Relaxed structures: Ag(111) on Mo2C(111) (ζ-Fe2N structure)

The metal film is strained to fit the substrate, and the learned potential PET-MAD placed it. DFT then relaxed the substrate's upper half and the film's two nearest planes, with the rest of the film rigid.

The substrate's slab alone (24 C and 48 Mo atoms), relaxed in r2SCAN+rVV10:
72
Lattice="-3.1715 6.9775 0 -10.868 -6.9775 0 0 0 28.3102" pbc="T T F"
Mo -11.291 0.836 5.5
Mo -4.271 0.836 5.5
C -8.293 -1.649 6.086
Mo -8.486 0.463 6.064
Mo -1.466 0.463 6.064
C -9.851 2.102 6.064
C -2.832 2.102 6.064
C -4.445 5.329 6.086
Mo -13.281 -1.49 6.278
Mo -6.261 -1.49 6.278
Mo -10.319 -1.716 6.609
Mo -3.3 -1.716 6.609
C -10.26 -3.76 6.891
Mo -8.18 -3.595 6.911
C -6.412 3.217 6.891
Mo -4.332 3.382 6.911
C -11.796 -0.235 7.039
C -4.777 -0.235 7.039
Mo -8.456 3.144 7.264
Mo -1.437 3.144 7.264
Mo -10.14 -5.774 7.472
Mo -6.292 1.204 7.472
Mo -10.313 0.91 8.03
Mo -3.293 0.91 8.03
Mo -8.18 -0.946 8.271
Mo -4.332 6.031 8.271
Mo -12.301 -1.238 8.809
Mo -5.282 -1.238 8.809
Mo -10.09 -3.168 9.06
Mo -6.242 3.809 9.06
C -10.583 -6.785 9.286
C -12.168 -3.296 9.286
C -5.149 -3.296 9.286
C -6.734 0.193 9.286
Mo -7.227 -3.429 9.51
Mo -3.379 3.549 9.51
Mo -8.13 1.666 9.888
Mo -1.111 1.666 9.888
C -8.68 -2.022 10.085
C -10.227 1.529 10.081
C -3.207 1.529 10.081
C -4.832 4.955 10.085
Mo -9.148 -5.609 10.323
Mo -5.3 1.369 10.323
Mo -10.092 -0.533 10.543
Mo -3.073 -0.533 10.543
Mo -7.218 -0.852 11.07
Mo -3.37 6.125 11.07
Mo -12.102 -2.685 11.32
Mo -5.082 -2.685 11.32
Mo -9.106 -2.999 11.904
Mo -5.258 3.979 11.904
Mo -10.103 2.051 12.103
Mo -3.083 2.051 12.103
C -10.619 -1.545 12.304
C -3.599 -1.545 12.304
Mo -11.063 -5.168 12.451
C -8.977 -5.007 12.481
Mo -7.214 1.809 12.451
C -5.129 1.971 12.481
Mo -12.096 -0.072 12.75
Mo -5.076 -0.072 12.75
Mo -9.135 -0.298 13.08
Mo -2.115 -0.299 13.08
Mo -6.913 -2.247 13.291
C -7.105 -0.141 13.262
C -8.704 3.109 13.29
C -1.684 3.109 13.29
Mo -3.065 4.731 13.291
C -3.257 6.837 13.262
Mo -11.112 -2.607 13.855
Mo -4.092 -2.607 13.855

The strained film alone (52 Ag atoms), relaxed in r2SCAN+rVV10:
52
Lattice="-3.1715 6.9775 0 -10.868 -6.9775 0 0 0 28.3102" pbc="T T F"
Ag -10.639 -5.275 15.92
Ag -7.643 -4.739 15.92
Ag -9.699 -2.592 15.92
Ag -6.703 -2.055 15.92
Ag -3.707 -1.518 15.92
Ag -11.755 -0.445 15.92
Ag -8.759 0.092 15.92
Ag -5.763 0.629 15.92
Ag -2.767 1.166 15.92
Ag -7.819 2.776 15.92
Ag -4.823 3.312 15.92
Ag -1.827 3.849 15.92
Ag -3.882 5.996 15.92
Ag -9.027 -5.744 18.212
Ag -11.083 -3.597 18.212
Ag -8.087 -3.06 18.212
Ag -5.091 -2.523 18.212
Ag -13.139 -1.45 18.212
Ag -10.143 -0.913 18.212
Ag -7.147 -0.376 18.212
Ag -4.151 0.16 18.212
Ag -1.155 0.697 18.212
Ag -9.203 1.771 18.212
Ag -6.207 2.307 18.212
Ag -3.211 2.844 18.212
Ag -5.267 4.991 18.212
Ag -9.48 -4.078 20.493
Ag -6.484 -3.542 20.493
Ag -11.536 -1.932 20.493
Ag -8.54 -1.395 20.493
Ag -5.544 -0.858 20.493
Ag -2.548 -0.321 20.493
Ag -13.592 0.215 20.493
Ag -10.596 0.752 20.493
Ag -7.6 1.289 20.493
Ag -4.604 1.826 20.493
Ag -1.608 2.362 20.493
Ag -6.66 3.973 20.493
Ag -3.664 4.509 20.493
Ag -10.792 -5.152 22.846
Ag -7.796 -4.615 22.846
Ag -9.852 -2.468 22.846
Ag -6.856 -1.931 22.846
Ag -3.86 -1.395 22.846
Ag -11.908 -0.321 22.846
Ag -8.912 0.215 22.846
Ag -5.916 0.752 22.846
Ag -2.92 1.289 22.846
Ag -7.972 2.899 22.846
Ag -4.976 3.436 22.846
Ag -1.98 3.973 22.846
Ag -4.036 6.119 22.846
